Relaxed structures from a DFT study of Ta at the Σ5 (210)[001] symmetric tilt grain boundary in bcc Mo

They can include metastable forms and reference structures, such as a clean host or a free molecule. Learned potentials proposed many of the starting structures, and made any amorphous part.

A bicrystal and its third vector (Mo145Ta), relaxed in r2SCAN:
146
Lattice="12.6031 0 -0.0005 0 7.0453 0.0007 -0.001 0.0025 26.2032" pbc="T T T"
Mo 9.449 1.685 0
Mo 4.404 1.772 0.129
Mo 6.964 1.765 0.294
Mo 2.402 4.187 1.033
Mo 5.535 4.223 1.045
Mo 8.643 4.182 1.039
Mo 11.812 4.152 1.01
Mo 0.779 6.445 1.4
Mo 10.29 6.404 1.435
Mo 7.125 6.345 1.51
Mo 3.924 6.378 1.477
Mo 11.827 1.421 2.275
Mo 2.434 1.408 2.366
Mo 5.534 1.387 2.482
Mo 8.665 1.394 2.452
Mo 0.813 3.529 3.026
Mo 10.245 3.529 3.042
Mo 3.976 3.538 3.07
Mo 7.096 3.528 3.092
Mo 2.383 5.664 3.697
Mo 5.533 5.656 3.742
Mo 8.685 5.655 3.723
Mo 11.838 5.666 3.661
Mo 0.805 0.694 4.4
Mo 10.268 0.692 4.426
Mo 3.952 0.698 4.451
Mo 7.109 0.696 4.471
Mo 2.383 2.832 5.136
Mo 11.835 2.829 5.109
Mo 5.533 2.836 5.198
Mo 8.684 2.831 5.174
Mo 0.806 4.938 5.809
Mo 3.959 4.942 5.848
Mo 10.259 4.934 5.826
Mo 7.109 4.942 5.865
Mo 2.384 0.001 6.533
Mo 11.833 7.044 6.509
Mo 5.534 7.045 6.584
Mo 8.686 7.043 6.561
Mo 0.807 2.104 7.232
Mo 3.96 2.11 7.276
Mo 7.108 2.112 7.284
Mo 10.257 2.102 7.254
Mo 2.383 4.214 7.922
Mo 11.834 4.21 7.899
Mo 5.536 4.218 7.984
Mo 8.683 4.217 7.959
Mo 10.255 6.347 8.648
Mo 0.807 6.351 8.627
Mo 3.965 6.354 8.672
Mo 7.107 6.357 8.706
Mo 2.378 1.39 9.372
Mo 5.528 1.386 9.423
Mo 8.692 1.387 9.39
Mo 11.838 1.388 9.354
Mo 0.795 3.52 10.005
Mo 10.281 3.51 10.027
Mo 3.939 3.518 10.054
Mo 7.115 3.51 10.076
Mo 2.36 5.65 10.644
Mo 11.839 5.656 10.619
Mo 8.749 5.623 10.734
Mo 5.496 5.603 10.808
Mo 0.824 0.706 11.591
Mo 10.227 0.668 11.631
Mo 3.987 0.647 11.669
Ta 7.086 0.598 11.749
Mo 11.843 2.82 12.056
Mo 2.339 2.864 12.064
Mo 5.495 2.906 12.104
Mo 8.724 2.866 12.078
Mo 0.678 5.284 12.804
Mo 10.731 5.273 12.985
Mo 3.162 5.369 13.096
Mo 8.225 5.26 13.251
Mo 5.648 5.291 13.39
Mo 7.061 2.826 14.149
Mo 0.783 2.9 14.114
Mo 3.947 2.874 14.148
Mo 10.201 2.859 14.145
Mo 2.305 0.642 14.537
Mo 11.821 0.608 14.507
Mo 5.464 0.71 14.618
Mo 8.676 0.68 14.588
Mo 0.766 5.626 15.378
Mo 10.166 5.643 15.478
Mo 3.928 5.655 15.556
Mo 7.059 5.664 15.589
Mo 2.349 3.522 16.148
Mo 11.782 3.521 16.134
Mo 5.5 3.525 16.199
Mo 8.62 3.514 16.18
Mo 0.758 1.384 16.767
Mo 3.911 1.396 16.83
Mo 10.211 1.387 16.808
Mo 7.063 1.394 16.85
Mo 2.327 6.359 17.528
Mo 11.791 6.355 17.508
Mo 5.486 6.355 17.576
Mo 8.642 6.352 17.557
Mo 0.76 4.222 18.217
Mo 10.211 4.219 18.246
Mo 3.912 4.219 18.279
Mo 7.062 4.214 18.305
Mo 2.335 2.115 18.931
Mo 11.789 2.113 18.916
Mo 5.487 2.109 18.971
Mo 8.637 2.107 18.955
Mo 0.761 0.007 19.616
Mo 10.211 0.003 19.641
Mo 3.91 0.006 19.668
Mo 7.062 0.003 19.693
Mo 11.788 4.947 20.34
Mo 2.336 4.948 20.356
Mo 5.488 4.941 20.394
Mo 8.637 4.94 20.38
Mo 0.761 2.842 21.005
Mo 10.213 2.836 21.031
Mo 3.911 2.836 21.064
Mo 7.061 2.834 21.094
Mo 11.788 0.701 21.733
Mo 2.342 0.703 21.753
Mo 5.488 0.699 21.804
Mo 8.628 0.696 21.781
Mo 0.761 5.662 22.459
Mo 3.91 5.669 22.504
Mo 7.058 5.671 22.542
Mo 10.211 5.661 22.48
Mo 2.317 3.543 23.133
Mo 11.802 3.534 23.112
Mo 5.479 3.534 23.178
Mo 8.652 3.533 23.163
Mo 0.759 1.393 23.72
Mo 3.86 1.414 23.834
Mo 10.233 1.4 23.752
Mo 7.07 1.428 23.928
Mo 2.369 6.384 24.727
Mo 11.773 6.352 24.693
Mo 5.515 6.448 24.804
Mo 8.608 6.41 24.772
Mo 0.759 4.23 25.158
Mo 3.89 4.195 25.169
Mo 7.084 4.159 25.194
Mo 10.255 4.188 25.164
Mo 11.935 1.77 25.911
Mo 1.896 1.776 26.072
